Relaxed crystal structures

MgGaZrN3 (R3m), relaxed in r2SCAN:
{"group": "R3m", "cell": {"a": 3.203, "c": 23.446}, "sites": [["N", "3a", 0, 0, 0], ["Zr", "3a", 0, 0, 0.3804], ["N", "3a", 0, 0, 0.7689], ["Mg", "3a", 0, 0, 0.1553], ["N", "3a", 0, 0, 0.5519], ["Ga", "3a", 0, 0, 0.9197]]}

MgSc2GaZrN5 (P3m1), relaxed in r2SCAN:
{"group": "P3m1", "cell": {"a": 3.199, "c": 13.028}, "sites": [["N", "1a", 0, 0, 0], ["Zr", "1b", "1/3", "2/3", 0.0826], ["N", "1c", "2/3", "1/3", 0.1846], ["Sc", "1a", 0, 0, 0.2944], ["N", "1b", "1/3", "2/3", 0.3831], ["Sc", "1c", "2/3", "1/3", 0.4941], ["N", "1a", 0, 0, 0.5827], ["Mg", "1b", "1/3", "2/3", 0.6742], ["N", "1c", "2/3", "1/3", 0.7948], ["Ga", "1a", 0, 0, 0.8531]]}

LiScGaZr2N5 (P3m1), relaxed in r2SCAN:
{"group": "P3m1", "cell": {"a": 3.228, "c": 13.016}, "sites": [["N", "1a", 0, 0, 0], ["Zr", "1b", "1/3", "2/3", 0.0754], ["N", "1c", "2/3", "1/3", 0.1854], ["Sc", "1a", 0, 0, 0.2856], ["N", "1b", "1/3", "2/3", 0.382], ["Zr", "1c", "2/3", "1/3", 0.4951], ["N", "1a", 0, 0, 0.5699], ["Li", "1b", "1/3", "2/3", 0.6853], ["N", "1c", "2/3", "1/3", 0.7976], ["Ga", "1a", 0, 0, 0.8443]]}

LiScGaZr2N5 (P3m1), relaxed in r2SCAN:
{"group": "P3m1", "cell": {"a": 3.247, "c": 13.156}, "sites": [["N", "1a", 0, 0, 0], ["Zr", "1b", "1/3", "2/3", 0.0676], ["N", "1c", "2/3", "1/3", 0.1817], ["Sc", "1a", 0, 0, 0.2749], ["N", "1b", "1/3", "2/3", 0.3756], ["Zr", "1c", "2/3", "1/3", 0.4822], ["N", "1a", 0, 0, 0.5608], ["Li", "1b", "1/3", "2/3", 0.659], ["N", "1b", "1/3", "2/3", 0.808], ["Ga", "1a", 0, 0, 0.8418]]}

NaScGaZr2N5 (P3m1), relaxed in r2SCAN:
{"group": "P3m1", "cell": {"a": 3.242, "c": 13.583}, "sites": [["N", "1a", 0, 0, 0], ["Zr", "1b", "1/3", "2/3", 0.0716], ["N", "1c", "2/3", "1/3", 0.1769], ["Sc", "1a", 0, 0, 0.2727], ["N", "1b", "1/3", "2/3", 0.3649], ["Zr", "1c", "2/3", "1/3", 0.4731], ["N", "1a", 0, 0, 0.5445], ["Na", "1b", "1/3", "2/3", 0.6781], ["N", "1c", "2/3", "1/3", 0.8064], ["Ga", "1a", 0, 0, 0.8508]]}

CaSc2GaZrN5 (P3m1), relaxed in r2SCAN:
{"group": "P3m1", "cell": {"a": 3.243, "c": 13.442}, "sites": [["N", "1a", 0, 0, 0], ["Zr", "1b", "1/3", "2/3", 0.0792], ["N", "1c", "2/3", "1/3", 0.1765], ["Sc", "1a", 0, 0, 0.2836], ["N", "1b", "1/3", "2/3", 0.3679], ["Sc", "1c", "2/3", "1/3", 0.4759], ["N", "1a", 0, 0, 0.5607], ["Ca", "1b", "1/3", "2/3", 0.6718], ["N", "1c", "2/3", "1/3", 0.8019], ["Ga", "1a", 0, 0, 0.8582]]}

Sc4GaN5 (I4/m), relaxed in r2SCAN:
{"group": "I4/m", "cell": {"a": 7.028, "c": 4.47}, "sites": [["Sc", "8h", 0.202, 0.4001, 0], ["Ga", "2a", 0, 0, 0], ["N", "2b", 0, 0, 0.5], ["N", "8h", 0.0999, 0.7028, 0]]}

MgSc2GaZrN5 (P3m1), relaxed in r2SCAN:
{"group": "P3m1", "cell": {"a": 3.228, "c": 13.213}, "sites": [["N", "1a", 0, 0, 0], ["Zr", "1b", "1/3", "2/3", 0.0747], ["N", "1c", "2/3", "1/3", 0.1811], ["Sc", "1a", 0, 0, 0.2823], ["N", "1b", "1/3", "2/3", 0.3757], ["Sc", "1c", "2/3", "1/3", 0.478], ["N", "1a", 0, 0, 0.5716], ["Mg", "1b", "1/3", "2/3", 0.6521], ["N", "1b", "1/3", "2/3", 0.8064], ["Ga", "1a", 0, 0, 0.8501]]}

NaScGaZr2N5 (P3m1), relaxed in r2SCANh:
{"group": "P3m1", "cell": {"a": 3.237, "c": 13.559}, "sites": [["N", "1a", 0, 0, 0], ["Zr", "1b", "1/3", "2/3", 0.0712], ["N", "1c", "2/3", "1/3", 0.1766], ["Sc", "1a", 0, 0, 0.2725], ["N", "1b", "1/3", "2/3", 0.3646], ["Zr", "1c", "2/3", "1/3", 0.4731], ["N", "1a", 0, 0, 0.5441], ["Na", "1b", "1/3", "2/3", 0.6783], ["N", "1c", "2/3", "1/3", 0.8066], ["Ga", "1a", 0, 0, 0.8506]]}

NaScGaZr2N5 (R3m), relaxed in r2SCAN:
{"group": "R3m", "cell": {"a": 3.248, "c": 81.008}, "sites": [["N", "3a", 0, 0, 0], ["Zr", "3a", 0, 0, 0.6784], ["N", "3a", 0, 0, 0.3628], ["Sc", "3a", 0, 0, 0.0454], ["N", "3a", 0, 0, 0.7276], ["Zr", "3a", 0, 0, 0.4124], ["N", "3a", 0, 0, 0.091], ["Na", "3a", 0, 0, 0.78], ["N", "3a", 0, 0, 0.4678], ["Zr", "3a", 0, 0, 0.1468], ["N", "3a", 0, 0, 0.8311], ["Sc", "3a", 0, 0, 0.5138], ["N", "3a", 0, 0, 0.196], ["Zr", "3a", 0, 0, 0.8807], ["N", "3a", 0, 0, 0.5594], ["Na", "3a", 0, 0, 0.2483], ["N", "3a", 0, 0, 0.9367], ["Ga", "3a", 0, 0, 0.6106], ["N", "3a", 0, 0, 0.6356], ["Ga", "3a", 0, 0, 0.9751]]}

NaScGaZr2N5 (R3m), relaxed in r2SCAN:
{"group": "R3m", "cell": {"a": 3.248, "c": 40.77}, "sites": [["N", "3a", 0, 0, 0], ["Zr", "3a", 0, 0, 0.3565], ["N", "3a", 0, 0, 0.7251], ["Sc", "3a", 0, 0, 0.0902], ["N", "3a", 0, 0, 0.4543], ["Zr", "3a", 0, 0, 0.8236], ["N", "3a", 0, 0, 0.1808], ["Na", "3a", 0, 0, 0.5593], ["N", "3a", 0, 0, 0.2697], ["Ga", "3a", 0, 0, 0.9508]]}
